Relaxed structures: amorphous Si59Zr24B17 oxide

A learned potential made each cell by melting and quenching, and DFT then relaxed it at 0 K.

A cell of the glass, with its volume free (B6O65Si20Zr8), relaxed in r2SCAN+rVV10:
99
Lattice="11.2719 0 0 0 11.2719 0 0 0 11.2719" pbc="T T T"
O 9.423 8.213 0.019
Si 6.355 9.329 0.13
O 3.223 4.494 0.342
Si 3.385 6.1 0.776
O 7.683 10.036 0.858
O 5.032 9.195 1.037
Si 9.096 9.224 1.236
Zr 8.952 0.994 1.288
O 4.818 2.355 1.283
O 7.042 1.595 1.421
O 10.065 10.521 1.376
B 5.684 1.358 1.547
O 0.871 8.893 1.515
O 2.876 10.876 1.527
O 2.09 6.519 1.61
O 4.68 5.959 1.697
O 0.014 1.421 2.017
Si 4.269 10.257 2.039
Zr 0.975 10.811 2.011
O 5.33 0.197 2.177
O 10.888 6.735 2.329
Si 1.047 7.51 2.294
Zr 4.682 4.017 2.366
O 9.112 2.587 2.557
O 8.963 8.513 2.661
O 6.771 4.243 2.779
Si 10.676 2.476 3.101
O 2.976 3.897 3.255
O 8.593 6.043 3.311
Si 9.676 7.196 3.294
O 0.203 3.801 3.402
O 4 9.429 3.386
O 7.65 0.333 3.836
O 1.464 7.8 3.845
Zr 7.334 2.276 3.875
Si 7.461 5.142 3.948
O 1.087 10.708 3.939
O 5.31 2.994 4.313
O 10.362 1.611 4.434
B 4.735 8.885 4.408
Zr 1.69 4.149 4.748
O 6.419 5.99 4.835
O 10.286 7.534 4.756
O 5.944 9.389 4.764
O 8.149 3.957 4.891
Si 0.601 7.333 5.134
O 4.205 7.787 5.065
B 1.458 11.055 5.208
O 0.942 5.8 5.444
O 2.785 11.16 5.512
Zr 6.902 10.901 5.638
O 3.71 4.75 5.687
Si 4.698 3.424 5.781
Si 11.067 1.607 5.883
O 7.112 1.762 5.864
O 0.945 2.728 5.932
O 0.472 0.153 6.121
Zr 5.009 6.414 6.14
O 3.811 2.218 6.334
O 0.929 8.171 6.476
Si 3.667 0.624 6.671
O 8.439 10.201 6.715
O 5.137 11.247 6.719
O 9.747 1.88 6.812
O 5.819 4.065 6.809
Zr 7.756 3.451 6.944
O 8.632 5.163 7.447
O 5.739 7.784 7.518
O 10.366 6.739 7.789
Si 0.166 7.947 7.895
O 2.725 0.602 8.008
O 3.682 6.973 8.093
Si 9.178 9.974 8.128
B 9.223 6.103 8.205
B 4.632 8.06 8.219
O 10.67 9.329 8.186
Si 9.548 1.68 8.437
O 8.222 2.55 8.673
O 9.346 0.142 8.864
O 10.994 2.268 8.891
O 4.211 9.171 8.899
O 1.268 7.543 9.028
O 8.268 9.005 9.044
O 2.241 5.034 9.271
Si 2.577 6.632 9.269
O 8.655 6.422 9.436
Si 2.726 0.946 9.58
B 4.66 10.214 9.676
O 3.123 2.525 9.78
Si 8.325 7.822 10.132
O 5.955 10.256 10.14
O 3.829 11.189 10.154
O 1.283 0.798 10.403
Si 0.162 2.027 10.428
Si 2.384 3.838 10.382
O 3.352 6.957 10.664
O 0.927 3.362 10.936
O 6.879 7.868 10.906
O 9.977 1.725 11.075

A cell of the glass, with its volume free (B6O65Si20Zr8), relaxed in r2SCAN+rVV10:
99
Lattice="11.0895 0 0 0 11.0895 0 0 0 11.0895" pbc="T T T"
Si 4.746 1.534 0.083
B 7.26 2.554 0.208
O 1.523 4.206 0.222
Si 1.021 5.752 0.172
Si 9.37 6.943 0.322
O 1.221 1.232 0.405
O 3.834 2.851 0.467
O 7.964 6.281 0.719
Si 10.741 9.477 0.735
O 10.627 6 0.801
O 9.524 8.436 0.982
O 1.025 8.709 1.065
Zr 4.075 4.81 1.194
O 2.174 6.377 1.198
Si 5.121 8.352 1.18
O 4.877 0.566 1.328
O 7.578 1.889 1.355
O 5.426 6.745 1.352
O 6.047 4.435 1.521
O 3.56 8.584 1.481
O 10.238 2.291 1.551
Si 0.244 1.111 1.697
Si 6.802 5.859 1.736
O 10.586 10.765 1.678
Si 2.154 7.896 1.837
Si 8.815 2.353 2.316
O 6.021 9.119 2.258
O 1.164 1.213 3.017
O 8.523 3.787 2.953
O 3.806 5.105 3.15
O 7.28 6.277 3.234
Zr 5.284 11.068 3.32
O 1.937 7.805 3.421
O 8.925 1.223 3.48
Zr 6.944 8.409 4.127
O 3.949 9.897 4.148
B 1.333 1.88 4.189
O 4.981 7.291 4.203
O 6.887 10.409 4.222
O 0.75 3.105 4.4
Si 4.627 5.699 4.398
Zr 7.802 4.582 4.609
O 8.897 8.151 4.595
O 4.714 1.383 4.651
B 8.542 1.301 4.773
O 5.831 4.788 4.884
Zr 3.182 8.278 4.853
O 7.525 2.221 5.087
O 2.123 1.335 5.165
O 9.383 5.625 5.175
O 3.504 5.91 5.618
Si 9.568 7.141 5.643
B 0.57 3.559 5.693
O 9.247 0.734 5.757
Si 3.597 1.673 5.766
O 10.882 9.724 5.911
O 3.66 3.26 6.135
O 6.575 8.289 6.099
O 1.368 4.538 6.245
O 0.01 7.339 6.237
O 1.982 8.757 6.29
B 7.208 2.602 6.411
O 10.703 2.977 6.446
Si 2.95 4.648 6.521
B 0.6 8.724 6.531
O 7.66 3.896 6.656
Si 9.81 10.659 6.679
O 8.78 7.311 7.138
O 3.673 0.84 7.173
O 8.507 9.877 7.22
Si 7.643 8.525 7.28
O 6.606 1.942 7.409
O 10.623 0.15 7.979
Si 10.503 3.263 8.054
O 3.288 5 8.054
O 0.398 8.777 8.08
O 10.364 4.871 8.215
Zr 10.727 6.753 8.449
Si 3.511 0.042 8.551
O 9.148 2.609 8.562
O 4.595 7.249 8.615
O 4.502 9.877 8.587
O 5.893 4.855 8.718
O 6.865 8.552 8.686
O 0.781 2.768 8.829
Zr 7.28 3.373 8.751
Si 4.512 5.65 8.94
Si 0.442 10.227 8.855
O 1.968 10.78 8.907
Si 5.325 8.588 9.15
O 3.811 1.103 9.832
O 1.073 6.428 9.806
O 9.406 7.152 9.82
Zr 1.983 2.553 10.338
O 10.871 9.979 10.292
O 6.163 2.044 10.513
O 4.011 5.488 10.451
O 7.913 3.543 10.704
O 5.391 8.759 10.748

A cell of the glass, with its volume free (B6O65Si20Zr8), relaxed in r2SCAN+rVV10:
99
Lattice="11.0695 0 0 0 11.0695 0 0 0 11.0695" pbc="T T T"
Si 10.621 1.422 0.016
O 9.256 2.237 0.284
O 7.334 6.2 0.469
Zr 4.966 0.517 0.637
Zr 4.324 4.001 0.771
Si 6.913 7.725 0.849
O 2.822 5.793 0.94
O 7.077 3.962 1.304
O 1.126 8.601 1.282
O 0.339 1.082 1.385
Zr 7.7 2.009 1.388
O 2.419 2.963 1.381
B 7.594 5.225 1.416
O 4.152 9.913 1.352
O 5.431 7.611 1.457
O 7.835 8.501 1.902
O 6.539 0.245 2.054
O 5.002 2.26 2.075
Si 4.554 8.662 2.319
O 4.467 4.992 2.512
O 8.351 5.603 2.493
Si 3.203 6.008 2.57
Si 0.335 8.418 2.699
O 10.062 9.332 2.816
Zr 1.538 1.657 2.922
O 10.982 6.851 2.88
O 3.421 7.6 2.857
O 8.862 1.737 2.998
O 2.216 10.938 3.234
Si 8.559 8.947 3.274
O 1.964 5.377 3.379
O 5.453 9.339 3.489
Si 6.322 10.712 3.553
O 10.606 4.295 3.663
Si 4.779 2.234 3.759
Si 0.443 5.655 3.837
B 9.707 1.959 4.034
O 3.191 2.244 3.969
Si 8.015 6.145 3.987
O 1.178 8.759 4.035
O 7.805 10.202 4.013
O 6.421 6.01 4.135
O 11.004 1.501 4.237
O 5.549 0.863 4.309
O 8.507 7.66 4.258
O 5.507 3.476 4.507
B 9.57 4.125 4.601
Si 2.034 10.026 4.568
O 9.303 2.857 5.034
Si 5.525 5.009 5.046
O 8.782 5.152 5.003
O 4.023 5.704 5.125
O 3.451 9.506 5.119
O 0.271 5.891 5.41
O 1.346 10.855 5.77
O 1.66 3.197 6.299
Si 3.61 6.658 6.39
O 2.111 7.23 6.438
B 3.927 9.188 6.358
Zr 0.725 1.488 6.511
O 6.147 5.108 6.526
O 4.56 7.959 6.491
Si 0.777 6.376 6.862
O 10.731 7.37 7.447
O 3.745 9.996 7.42
O 3.765 5.691 7.701
O 10.427 1.066 7.897
O 1.166 5.227 7.915
Zr 2.61 3.799 7.955
O 2.171 1.514 8.113
O 4.64 3.309 8.147
O 10.623 9.816 8.26
Zr 5.749 5.608 8.387
O 6.572 7.397 8.371
O 6.62 1.558 8.461
O 7.322 10.055 8.567
Si 10.449 8.277 8.74
B 10.416 0.008 8.757
Zr 3.056 11.005 8.953
Si 5.88 2.87 9.086
Si 7.417 8.512 9.126
O 6.827 4.168 9.216
O 8.943 8.053 9.232
Si 6.611 0.205 9.336
O 5.019 10.929 9.688
O 0.339 7.825 9.963
O 1.904 9.873 10.043
O 10.278 0.154 10.125
O 2.839 3.672 10.099
O 0.626 2.39 10.32
O 4.542 5.717 10.434
O 2.936 7.595 10.502
O 5.351 2.57 10.638
O 6.822 8.657 10.623
O 3.043 1.108 10.833
Si 1.566 8.484 10.782
O 7.032 0.594 10.863
Si 2.12 2.467 10.906
B 3.459 6.42 10.915

A cell of the glass, with its volume free (B6O65Si20Zr8), relaxed in r2SCAN+rVV10:
99
Lattice="11.1114 0 0 0 11.1114 0 0 0 11.1114" pbc="T T T"
Si 7.331 10.275 0.188
Si 4.261 10.182 0.626
O 10.329 4.914 0.663
Si 9.763 3.428 0.847
O 5.845 10.41 0.805
Si 10.406 6.485 1.018
O 5.498 5.897 1.1
O 3.901 8.727 1.213
O 8.374 9.699 1.262
O 10.955 2.471 1.406
O 3.528 0.249 1.451
O 6.153 2.126 1.621
O 8.973 6.945 1.652
O 2.454 2.943 1.868
O 8.498 3.419 1.858
Zr 4.181 1.995 1.976
O 0.513 6.833 2.012
Si 7.497 2.317 2.482
Si 0.986 2.793 2.527
Si 5.394 5.819 2.693
Si 3.781 8.44 2.812
O 8.374 0.968 2.931
Zr 9.243 9.995 2.998
O 4.983 4.316 3.137
Si 8.322 6.838 3.131
O 6.864 6.202 3.234
O 4.36 6.972 3.192
O 2.241 8.518 3.204
Si 0.86 7.706 3.345
O 0.603 4.076 3.396
O 10.847 8.896 3.408
O 4.559 9.651 3.545
O 1.047 1.502 3.564
O 8.288 8.335 3.831
O 4.469 1.286 3.948
O 9.342 5.849 3.94
O 7.057 2.766 4.01
Si 4.895 10.876 4.541
O 1.031 6.693 4.595
O 6.471 10.878 4.794
B 1.256 1.481 4.903
O 9.112 10.558 4.933
Zr 5.088 3.41 4.968
Zr 7.894 1.164 5.076
O 3.152 3.813 5.064
Zr 1.38 4.763 5.106
B 9.412 5.865 5.294
O 1.863 0.424 5.47
O 0.785 2.508 5.754
O 10.221 4.935 5.947
O 8.751 6.774 6.04
Zr 8.954 8.777 5.963
O 4.157 10.534 5.967
O 9.441 1.835 6.145
O 5.687 4.867 6.075
O 6.418 2.011 6.383
Si 2.703 10.815 6.642
O 10.715 8.947 6.833
Si 10.789 2.13 6.939
O 1.515 5.047 7.088
O 7.466 9.249 7.096
O 1.939 9.478 7.079
B 0.791 8.83 7.474
Si 9.869 4.757 7.582
O 8.287 4.525 7.706
O 0.298 0.924 7.83
O 3.058 0.605 7.949
Zr 6.395 4.818 7.922
Si 6.461 1.751 8.003
O 10.639 3.379 7.961
O 3.741 5.958 8.11
O 4.675 8.126 8.326
O 5.732 0.385 8.407
Si 2.374 5.077 8.411
Zr 6.053 9.553 8.389
O 8.014 1.634 8.518
O 10.262 6.034 8.46
O 5.764 3.078 8.615
O 0.911 8.059 8.602
O 2.85 3.593 8.888
B 4.112 7.052 8.9
B 0.247 0.661 9.185
Si 0.27 6.785 9.357
Si 2.974 0.569 9.561
O 1.489 5.737 9.608
O 6.178 5.694 9.677
O 10.145 0.557 9.79
O 1.385 0.463 9.92
Si 8.797 1.446 9.923
B 3.618 3.235 9.954
O 7.174 9.36 9.975
O 3.791 10.389 10.17
O 3.645 1.892 10.308
O 4.004 6.858 10.265
O 9.224 2.879 10.532
Si 4.968 5.629 10.745
O 10.69 7.258 10.734
O 4.252 4.135 10.78
O 7.824 0.67 10.938

A cell of the glass, with its volume free (B6O65Si20Zr8), relaxed in r2SCAN+rVV10:
99
Lattice="11.2995 0 0 0 11.2995 0 0 0 11.2995" pbc="T T T"
O 9.53 0.32 0.326
O 1.952 2.578 0.344
B 3.372 0.008 0.359
O 7.033 0.736 0.453
Si 8.441 1.475 0.547
O 10.252 4.86 0.488
Si 11.09 0.069 0.575
O 6.672 4.438 0.613
O 4.545 0.468 0.841
O 4.298 7.94 0.935
Si 5.939 10.953 0.907
O 2.434 10.692 1.029
O 11.199 9.975 1.317
O 0.382 1.252 1.541
B 1.53 1.997 1.523
B 5.645 4.231 1.574
O 4.571 4.997 1.556
Zr 8.874 4.304 1.734
O 8.6 2.349 1.889
O 1.398 5.111 1.877
Zr 3.284 6.549 1.9
O 1.771 7.803 2.194
O 5.868 3.206 2.435
O 6.083 10.479 2.433
Zr 1.456 9.636 2.543
O 7.775 5.74 2.602
O 2.19 2.2 2.706
O 10.386 4.287 3.181
Si 0.551 4.958 3.205
O 7.149 8.355 3.258
Si 7.866 6.977 3.621
O 9.434 7.372 3.632
Si 6.119 9.501 3.707
O 3.819 6.622 3.891
Si 5.466 2.998 3.984
O 2.505 10.59 3.987
O 4.724 8.778 4.078
Si 2.416 2.756 4.197
O 0.276 8.936 4.227
O 5.71 1.447 4.278
O 3.907 3.325 4.335
O 1.321 4.001 4.347
O 0.332 6.194 4.282
Si 10.74 7.585 4.5
B 4.284 7.597 4.703
O 6.441 3.946 4.836
O 7.22 6.495 5.044
O 6.532 10.42 5.009
B 3.022 10.408 5.209
Si 5.584 0.371 5.472
O 2.055 1.801 5.461
O 8.943 4.653 5.565
Si 7.362 4.992 5.633
O 4.102 11.102 5.683
Zr 10.853 4.454 5.767
O 0.123 11.259 5.826
O 4.297 7.568 6.094
O 10.482 7.722 6.087
O 2.418 9.544 6.145
Si 0.736 1.34 6.296
O 11.028 2.593 6.279
Zr 0.387 9.334 6.463
O 5.943 1.183 6.827
O 0.64 5.366 7.115
O 6.93 4.882 7.177
O 1.408 7.913 7.756
Zr 3.526 8.302 7.755
O 1.07 1.07 7.973
Si 1.209 6.364 8.239
Si 5.402 1.685 8.275
O 9.023 3.567 8.285
O 11.012 10.031 8.253
O 3.827 2.139 8.395
Si 7.467 4.057 8.447
O 3.697 10.197 8.405
O 2.895 6.198 8.465
Si 11.156 0.179 8.839
O 9.863 1.131 8.754
O 6.455 2.823 8.755
O 5.4 0.371 9.251
B 4.156 11.091 9.26
Si 9.782 2.636 9.388
O 4.565 7.994 9.522
Zr 2.169 2.074 9.581
O 2.446 4.046 9.601
O 7.526 5.128 9.649
O 0.448 6.084 9.619
O 0.008 3.099 9.773
Si 3.372 5.383 9.826
O 4.939 5.111 9.948
O 3.195 0.292 10.239
O 0.494 0.29 10.353
O 8.754 2.584 10.661
Si 6.353 5.494 10.671
Si 5.271 8.196 10.973
Zr 0.787 4.741 11.058
O 2.64 5.941 11.148
O 6.442 7.04 11.079
O 5.908 9.683 11.183

A cell of the glass, with its volume free (B4O64Si20Zr9), relaxed in r2SCAN+rVV10:
97
Lattice="11.018 0 0 0 11.018 0 0 0 11.018" pbc="T T T"
O 5.126 0.284 0.047
Zr 9.853 1.434 0.348
O 9.934 3.532 0.329
O 3.738 9.022 0.425
O 0.997 5.342 0.497
O 9.073 10.519 0.542
B 0.943 6.709 0.816
Si 2.191 1.47 1.026
O 0.6 1.163 1.102
O 8.521 5.972 1.051
Si 4.284 10.391 1.073
B 8.89 9.567 1.339
Zr 8.016 4.174 1.62
O 3.058 0.257 1.666
O 2.585 2.882 1.691
O 0.238 7.116 1.885
O 8.719 1.867 2.06
O 8.7 8.618 2.122
O 5.292 9.955 2.253
O 4.043 4.982 2.509
Zr 9.49 6.703 2.663
O 5.345 7.315 2.705
Si 3.01 3.82 2.939
O 9.533 4.607 2.917
O 6.599 4.895 2.905
Si 5.272 5.76 3.243
Si 5.193 8.786 3.352
Si 9.338 1.431 3.525
O 1.703 4.501 3.564
O 9.898 10.906 3.61
O 10.582 2.36 3.881
O 3.733 2.835 4.033
O 3.782 8.949 4.144
O 7.917 7.184 4.182
O 1.375 10.138 4.218
Zr 10.999 4.205 4.42
O 6.457 9.117 4.38
O 8.165 1.575 4.631
O 10.278 6.188 4.605
O 4.894 5.969 4.824
B 7.45 8.28 4.834
Si 10.885 10.364 4.807
Si 2.806 9.944 4.962
O 3.598 0.354 5.092
Si 3.268 1.937 5.27
O 1.657 2.03 5.436
O 10.287 9.054 5.51
O 8.835 3.945 5.595
Zr 8.624 5.923 5.761
Si 7.916 2.606 5.851
O 6.34 2.925 5.91
O 10.972 0.471 6.022
O 7.852 8.481 6.144
Si 5.316 6.523 6.293
B 0.958 1.31 6.404
O 0.579 4.393 6.427
O 6.828 6.019 6.525
O 5.187 8.129 6.522
O 2.498 9.409 6.462
O 3.913 2.518 6.687
O 5.93 0.654 6.787
Zr 6.264 9.744 7.013
Si 5.509 2.218 7.198
O 8.454 1.991 7.262
O 4.411 5.854 7.425
O 9.735 6.433 7.429
Zr 9.576 8.881 7.44
O 1.654 7.131 7.646
O 1.375 1.413 7.691
Si 1.806 8.751 7.768
O 8.305 10.441 7.764
Zr 0.886 5.345 7.995
O 0.322 9.321 8.074
O 6.219 3.237 8.298
Si 8.402 0.919 8.467
O 4.593 1.475 8.744
Zr 2.637 2.447 8.769
O 2.86 4.555 8.772
O 5.592 9.937 8.843
O 7.845 5.227 9.019
Si 4.11 5.609 8.975
Si 8.992 6.334 8.963
O 8.715 7.893 9.126
O 2.662 9.141 9.087
O 7.101 0.973 9.449
O 9.677 1.153 9.412
O 0.727 3.649 9.412
Si 5.578 0.394 9.531
Si 6.672 4.179 9.523
O 10.35 5.685 9.659
O 5.315 5.005 9.844
O 3.717 6.896 9.829
Si 2.917 8.177 10.359
O 2.529 1.592 10.472
Si 11.006 4.461 10.61
O 7.187 3.498 10.882
O 1.544 7.626 11.012
